Relaxed structures: Cmcm TaB(001) on P42/mbc SeO2(100)

6 cells of TaB(001) on 2 of SeO2(100), with [010] along [010]; the film is strained by +3.0% and −4.9% in the plane and +0.2% along its normal. The learned potential PET-MAD placed the film on the substrate, for up to three pairs of terminations. DFT then relaxed up to 6 Å on each side of the interface, with the rest of the substrate held and the rest of the film rigid, and the same atoms of each slab alone.

The strained slab of Cmcm TaB(001) alone (48 B and 48 Ta atoms), relaxed in r2SCAN+rVV10:
96
Lattice="0 8.2437 0 -10.1184 0 0 0 0 24" pbc="T T F"
Ta -8.399 0.572 6.525
Ta -5.026 0.572 6.525
Ta -1.653 0.572 6.525
Ta -10.085 4.694 6.525
Ta -6.712 4.694 6.525
Ta -3.339 4.694 6.525
B -10.085 2.193 6.563
B -6.712 2.193 6.563
B -3.339 2.193 6.563
B -8.399 6.315 6.563
B -5.026 6.315 6.563
B -1.653 6.315 6.563
Ta -8.399 2.939 8.007
Ta -5.026 2.939 8.007
Ta -1.653 2.939 8.007
Ta -10.085 7.06 8.007
Ta -6.712 7.061 8.007
Ta -3.34 7.06 8.007
B -10.085 1.197 8.059
B -6.712 1.197 8.059
B -3.339 1.197 8.059
B -8.399 5.319 8.059
B -5.026 5.319 8.059
B -1.653 5.319 8.059
Ta -8.398 0.547 9.622
Ta -5.026 0.547 9.622
Ta -1.653 0.547 9.622
B -10.085 2.252 9.639
B -6.712 2.252 9.639
B -3.339 2.252 9.639
Ta -10.085 4.669 9.622
Ta -6.712 4.669 9.622
Ta -3.339 4.669 9.622
B -8.399 6.374 9.639
B -5.026 6.374 9.639
B -1.653 6.374 9.639
B -10.085 1.219 11.216
B -6.712 1.219 11.216
B -3.339 1.219 11.216
Ta -8.399 2.933 11.209
Ta -5.026 2.933 11.209
Ta -1.653 2.933 11.209
B -8.399 5.341 11.216
B -5.026 5.341 11.216
B -1.653 5.341 11.216
Ta -10.085 7.054 11.209
Ta -6.712 7.054 11.209
Ta -3.34 7.054 11.209
Ta -8.398 0.533 12.787
Ta -5.026 0.533 12.787
Ta -1.653 0.533 12.787
B -10.085 2.244 12.787
B -6.712 2.244 12.787
B -3.339 2.244 12.787
Ta -10.085 4.655 12.787
Ta -6.712 4.655 12.787
Ta -3.339 4.655 12.787
B -8.399 6.366 12.787
B -5.026 6.366 12.787
B -1.653 6.366 12.787
B -10.085 1.212 14.351
B -6.712 1.212 14.351
B -3.34 1.212 14.351
Ta -8.399 2.918 14.365
Ta -5.026 2.918 14.365
Ta -1.653 2.918 14.365
B -8.399 5.334 14.351
B -5.026 5.334 14.351
B -1.653 5.334 14.351
Ta -10.085 7.04 14.365
Ta -6.713 7.04 14.365
Ta -3.34 7.04 14.365
B -10.085 2.256 15.914
B -6.713 2.256 15.914
B -3.34 2.256 15.914
B -8.399 6.378 15.914
B -5.026 6.378 15.914
B -1.654 6.378 15.914
Ta -8.396 0.526 15.984
Ta -5.024 0.526 15.984
Ta -1.651 0.526 15.984
Ta -10.083 4.648 15.984
Ta -6.71 4.648 15.984
Ta -3.337 4.648 15.984
B -10.084 1.28 17.421
B -6.711 1.28 17.421
B -3.338 1.28 17.421
B -8.398 5.402 17.421
B -5.025 5.402 17.421
B -1.652 5.402 17.421
Ta -8.399 2.878 17.482
Ta -5.026 2.878 17.482
Ta -1.653 2.878 17.482
Ta -10.085 7 17.482
Ta -6.712 7 17.482
Ta -3.34 7 17.482
